Relaxed structures from a DFT study of Mg on Al's site next to a vacancy of Al in Al2O3 (R-3c)

They can include metastable forms, forms that only their symmetry keeps from distorting, and reference structures, such as a clean host or a free molecule. Many lattices were held, and may come from another functional. Learned potentials proposed many of the starting structures, and made any amorphous part.

A supercell with the defect (74 Al, 1 Mg and 114 O atoms, charge -1, net moment 1 μB), relaxed in HSE06:
189
Lattice="4.7596 10.9917 -4.3321 7.1393 -9.6178 -4.3321 -11.8989 -1.374 -4.3321" pbc="T T T"
Al 0.013 -0.002 -11.079
Al 0.005 -2.74 -10.587
Al -2.325 1.399 -10.621
Al 2.389 1.379 -10.572
O -3.171 0.021 -9.917
O -3.101 -5.4 -9.754
O -0.897 -4.136 -9.768
O -3.044 -2.905 -9.819
O -0.716 -1.252 -9.768
O -0.691 1.282 -9.769
O -3.107 2.859 -9.758
O 1.658 -2.85 -9.739
O 4.046 -1.262 -9.726
O 1.47 0.005 -9.743
O 6.224 0 -9.745
O 4.046 1.266 -9.727
O 1.658 2.861 -9.733
O -0.925 4.115 -9.742
O -3.125 5.374 -9.739
Al -2.437 -1.306 -8.98
Al -4.809 2.654 -8.973
Al -4.754 -5.51 -8.905
Al -0.012 -5.493 -8.9
Al 2.383 -1.358 -8.889
Al 7.15 -1.361 -8.903
Al 0.01 2.746 -8.9
Al 4.766 2.757 -8.897
Al -2.401 6.858 -8.898
Al -4.757 -8.244 -8.43
Al -2.384 -4.101 -8.444
Al 2.375 -4.101 -8.405
Al -0.028 -0.004 -8.436
Al 4.784 0.009 -8.395
Al 9.519 0.013 -8.415
Al -2.383 4.104 -8.433
Al 2.386 4.119 -8.422
Al -4.761 8.247 -8.41
O -4.303 -1.516 -8.193
O -1.717 -0.082 -7.655
O 10.304 1.503 -7.651
O -3.831 -9.61 -7.579
O -6.397 -8.339 -7.591
O -1.657 -8.346 -7.555
O -4.033 -6.766 -7.579
O 0.72 -6.748 -7.582
O -6.229 -5.512 -7.583
O -1.467 -5.485 -7.585
O 3.296 -5.476 -7.573
O -4.053 -4.251 -7.601
O 0.715 -4.216 -7.58
O 5.491 -4.223 -7.583
O 7.889 -2.654 -7.602
O -1.706 -2.613 -7.645
O 3.123 -2.624 -7.568
O 0.92 -1.365 -7.587
O 10.458 -1.375 -7.602
O 3.12 -0.114 -7.571
O 7.86 -0.113 -7.551
O 0.728 1.477 -7.575
O -3.94 1.699 -7.554
O -6.213 2.739 -7.586
O 3.312 2.733 -7.578
O -1.445 2.75 -7.574
O 8.092 2.778 -7.628
O -4.021 3.98 -7.577
O 0.735 4.009 -7.578
O 5.471 4.019 -7.623
O -6.399 5.599 -7.585
O -1.66 5.597 -7.574
O 3.099 5.61 -7.59
O -3.841 6.861 -7.569
O 0.908 6.867 -7.582
O -6.401 8.124 -7.578
O -1.655 8.131 -7.579
O -6.506 -2.697 -7.514
O 5.71 -1.355 -7.526
O -6.573 -0.153 -7.485
O 5.531 1.441 -7.523
O -4.034 9.726 -7.548
Al -4.854 -2.793 -6.766
Al 9.559 -2.765 -6.755
Al -0.035 -2.718 -6.756
Al -7.131 1.35 -6.764
Al -7.152 -6.872 -6.74
Al -2.383 -6.86 -6.735
Al 2.372 -6.857 -6.737
Al 4.772 -2.738 -6.715
Al -2.32 1.355 -6.707
Al 2.388 1.361 -6.726
Al -4.764 5.501 -6.723
Al -0.004 5.496 -6.742
Al 4.749 5.484 -6.75
Al -2.376 9.618 -6.725
Al 7.242 1.47 -6.626
Al 2.378 -9.611 -6.266
Al -4.774 -5.507 -6.26
Al -0.009 -5.48 -6.26
Al 4.761 -5.49 -6.258
Al 7.214 -1.459 -6.279
Al -9.513 2.736 -6.258
Al 4.773 2.723 -6.255
Al 0.015 2.75 -6.257
Al -2.378 6.874 -6.252
Al 2.376 6.871 -6.273
Al 7.126 6.858 -6.257
Al 2.4 -1.375 -6.23
Al -7.183 -1.338 -6.214
Al -4.783 2.777 -6.203
Mg -2.321 -1.364 -6.143
O -3.411 -2.812 -5.455
O 6.393 2.668 -5.523
O 4.026 -9.733 -5.426
O 1.645 -8.133 -5.417
O 6.409 -8.124 -5.434
O -0.927 -6.861 -5.416
O 3.838 -6.858 -5.429
O -3.121 -5.616 -5.419
O 1.646 -5.604 -5.423
O 6.412 -5.61 -5.42
O -5.537 -4.044 -5.417
O -0.749 -3.996 -5.434
O 4.034 -4.006 -5.41
O 1.498 -2.767 -5.415
O 6.232 -2.78 -5.423
O -8.086 -2.744 -5.378
O -10.267 -1.487 -5.383
O -5.492 -1.488 -5.437
O -0.586 -1.495 -5.379
O 4.075 -1.458 -5.392
O 1.668 0.116 -5.41
O -3.179 0.225 -5.433
O 3.865 1.349 -5.396
O -10.447 1.373 -5.411
O -5.694 1.39 -5.41
O -0.912 1.37 -5.418
O -7.871 2.64 -5.413
O 1.663 2.631 -5.418
O -3.107 2.683 -5.388
O -0.723 4.237 -5.414
O 4.026 4.227 -5.426
O -5.493 4.252 -5.403
O -3.305 5.506 -5.41
O 1.459 5.493 -5.423
O 6.21 5.483 -5.424
O -0.731 6.766 -5.406
O 4.027 6.756 -5.426
O 6.406 8.343 -5.407
O 1.649 8.358 -5.418
O 3.832 9.61 -5.43
O -7.905 0.121 -5.343
O 6.686 -0.112 -5.034
Al 4.759 -8.241 -4.591
Al -2.409 -4.114 -4.6
Al 2.377 -4.129 -4.57
Al -4.778 0.009 -4.592
Al 0.024 0.001 -4.557
Al -2.377 4.142 -4.565
Al 2.386 4.117 -4.575
Al 4.754 8.24 -4.578
Al -9.539 0.001 -4.547
Al 4.804 0.045 -4.421
Al 2.376 -6.872 -4.1
Al -4.772 -2.753 -4.119
Al 4.737 -2.758 -4.084
Al 0.014 -2.738 -4.101
Al -7.16 1.377 -4.092
Al -2.408 1.391 -4.09
Al 2.395 1.361 -4.077
Al 0.006 5.491 -4.1
Al 4.774 5.484 -4.101
O 3.1 -5.388 -3.254
O 0.908 -4.129 -3.255
O -1.67 -2.854 -3.277
O -4.033 -1.258 -3.271
O -1.472 0.004 -3.265
O 0.726 1.263 -3.251
O -1.652 2.869 -3.25
O 0.919 4.121 -3.255
O 3.12 5.376 -3.263
O 3.092 -2.879 -3.235
O 0.726 -1.266 -3.213
O -6.221 0 -3.248
O 3.229 -0.03 -3.219
O -4.046 1.277 -3.233
O 3.09 2.866 -3.242
Al -2.385 -1.371 -2.414
Al 2.366 -1.392 -2.385
Al -0.001 2.747 -2.411
Al -0.001 -0.004 -1.919

A supercell with the defect (74 Al, 1 Mg and 114 O atoms, charge -1, net moment 3 μB), relaxed in HSE06:
189
Lattice="4.7596 10.9917 -4.3321 7.1393 -9.6178 -4.3321 -11.8989 -1.374 -4.3321" pbc="T T T"
Al 0.001 -0.012 -11.081
Al 0.001 -2.761 -10.588
Al -2.387 1.363 -10.608
Al 2.388 1.352 -10.6
O 1.658 -2.854 -9.753
O -3.297 0.004 -9.754
O -0.736 1.246 -9.759
O 4.035 1.258 -9.751
O -3.122 2.847 -9.76
O 1.656 2.804 -9.775
O -3.116 5.38 -9.774
O -3.106 -5.384 -9.73
O -0.92 -4.12 -9.736
O -3.107 -2.86 -9.738
O -0.728 -1.267 -9.749
O 4.03 -1.254 -9.748
O 1.453 -0.009 -9.748
O 6.219 0.015 -9.74
O -0.934 4.12 -9.715
Al -0.004 2.709 -8.956
Al -2.396 6.901 -8.952
Al -4.757 -5.502 -8.909
Al 0.005 -5.493 -8.907
Al -2.385 -1.376 -8.906
Al 2.386 -1.375 -8.903
Al 7.153 -1.37 -8.887
Al -4.78 2.74 -8.904
Al 4.774 2.736 -8.904
Al -2.413 4.047 -8.465
Al 2.46 4.146 -8.454
Al -4.764 -8.253 -8.44
Al -2.376 -4.123 -8.421
Al 2.393 -4.117 -8.427
Al -4.762 0.005 -8.433
Al -0.004 -0.016 -8.433
Al 4.764 -0.001 -8.418
Al 9.522 -0.01 -8.42
Al -4.765 8.248 -8.441
O -3.841 -9.634 -7.593
O -6.411 -8.355 -7.574
O -1.655 -8.365 -7.589
O -4.048 -6.775 -7.595
O 0.731 -6.757 -7.582
O -6.218 -5.494 -7.572
O -1.462 -5.499 -7.566
O 3.296 -5.494 -7.579
O -4.029 -4.24 -7.566
O 0.747 -4.233 -7.61
O 5.484 -4.239 -7.572
O -6.409 -2.635 -7.573
O -1.651 -2.633 -7.577
O 3.117 -2.627 -7.585
O 7.866 -2.625 -7.564
O -3.841 -1.354 -7.611
O 0.923 -1.368 -7.582
O 10.454 -1.377 -7.568
O -6.416 -0.105 -7.588
O -1.646 -0.105 -7.583
O 3.105 -0.102 -7.58
O 7.875 -0.099 -7.571
O -4.029 1.486 -7.586
O 0.737 1.51 -7.582
O 5.493 1.488 -7.581
O 10.248 1.483 -7.582
O -6.211 2.745 -7.576
O -1.459 2.745 -7.588
O 3.318 2.739 -7.587
O 8.062 2.748 -7.585
O 0.832 3.79 -7.604
O -4.035 4 -7.589
O 5.497 4.008 -7.579
O -6.394 5.607 -7.574
O -1.878 5.617 -7.602
O -3.811 6.84 -7.59
O -6.396 8.126 -7.58
O -1.653 8.134 -7.592
O -4.029 9.717 -7.585
O 5.674 -1.34 -7.539
O 3.119 5.556 -7.525
O 0.984 7.088 -7.527
Al -7.153 -6.864 -6.76
Al 4.781 -2.756 -6.753
Al -4.747 -2.726 -6.754
Al -2.404 -6.89 -6.743
Al 2.385 -6.864 -6.738
Al 0.017 -2.757 -6.734
Al 9.504 -2.758 -6.748
Al -7.145 1.38 -6.737
Al -2.378 1.379 -6.73
Al 2.38 1.388 -6.727
Al 7.14 1.37 -6.74
Al -4.745 5.489 -6.726
Al 4.75 5.49 -6.726
Al -2.372 9.614 -6.734
Al 2.38 -9.614 -6.258
Al -4.762 -5.507 -6.254
Al 0.015 -5.493 -6.266
Al 4.768 -5.486 -6.263
Al -7.154 -1.358 -6.273
Al -2.386 -1.363 -6.258
Al 2.395 -1.365 -6.256
Al 7.143 -1.385 -6.261
Al -4.758 2.744 -6.256
Al -9.53 2.752 -6.26
Al 4.762 2.75 -6.256
Al 7.127 6.867 -6.268
Al -0.047 2.82 -6.183
Al 2.349 6.794 -6.229
Al -2.287 6.878 -6.187
O -0.603 -3.993 -5.455
O -3.387 -2.649 -5.465
O 4.03 -9.722 -5.415
O 1.655 -8.13 -5.416
O 6.41 -8.133 -5.409
O -0.905 -6.878 -5.421
O 3.838 -6.865 -5.409
O -3.166 -5.74 -5.416
O 1.663 -5.61 -5.42
O 6.407 -5.611 -5.407
O -5.487 -4.025 -5.383
O 4.033 -4.007 -5.409
O -8.073 -2.738 -5.428
O 1.492 -2.722 -5.415
O 6.218 -2.748 -5.398
O -10.249 -1.486 -5.423
O -5.533 -1.453 -5.416
O -0.737 -1.485 -5.411
O 4.038 -1.481 -5.409
O -7.878 0.114 -5.419
O -3.116 0.128 -5.421
O 1.647 0.115 -5.417
O 6.414 0.115 -5.412
O -10.444 1.37 -5.414
O -5.689 1.379 -5.417
O -0.927 1.368 -5.412
O 3.838 1.373 -5.418
O -7.87 2.633 -5.404
O -3.12 2.634 -5.41
O 1.651 2.632 -5.409
O 6.413 2.632 -5.418
O -5.483 4.231 -5.422
O 4.059 4.213 -5.384
O -3.303 5.503 -5.412
O 6.226 5.492 -5.415
O 4.048 6.75 -5.397
O 1.669 8.37 -5.383
O 6.415 8.356 -5.413
O 3.85 9.631 -5.393
O -0.781 4.171 -5.329
O 1.549 5.494 -5.317
O -0.758 6.841 -5.323
Mg -2.365 -4.128 -4.678
Al 4.757 -8.245 -4.583
Al 2.376 -4.111 -4.583
Al -9.524 0.002 -4.58
Al -4.764 0.021 -4.573
Al -0.006 -0.006 -4.571
Al 4.763 0.003 -4.581
Al -2.379 4.124 -4.552
Al 2.386 4.127 -4.554
Al 4.757 8.237 -4.574
Al 0.009 5.5 -4.298
Al 2.38 -6.866 -4.097
Al -0.026 -2.769 -4.097
Al -4.785 -2.678 -4.134
Al 4.761 -2.745 -4.099
Al -7.147 1.379 -4.092
Al -2.382 1.374 -4.083
Al 2.372 1.38 -4.092
Al 4.759 5.498 -4.082
O 3.105 -5.384 -3.258
O 0.718 -1.27 -3.251
O 3.297 0.001 -3.255
O -4.039 1.273 -3.25
O 0.925 -4.122 -3.244
O 3.111 -2.857 -3.248
O -1.66 -2.846 -3.188
O -4.041 -1.228 -3.249
O -6.227 0.009 -3.247
O -1.465 -0.004 -3.242
O 0.722 1.258 -3.248
O -1.674 2.835 -3.211
O 3.113 2.85 -3.242
O 0.932 4.119 -3.239
O 3.146 5.376 -3.198
Al -2.388 -1.387 -2.385
Al 2.367 -1.375 -2.423
Al -0.001 2.768 -2.424
Al -0.01 0.003 -1.927
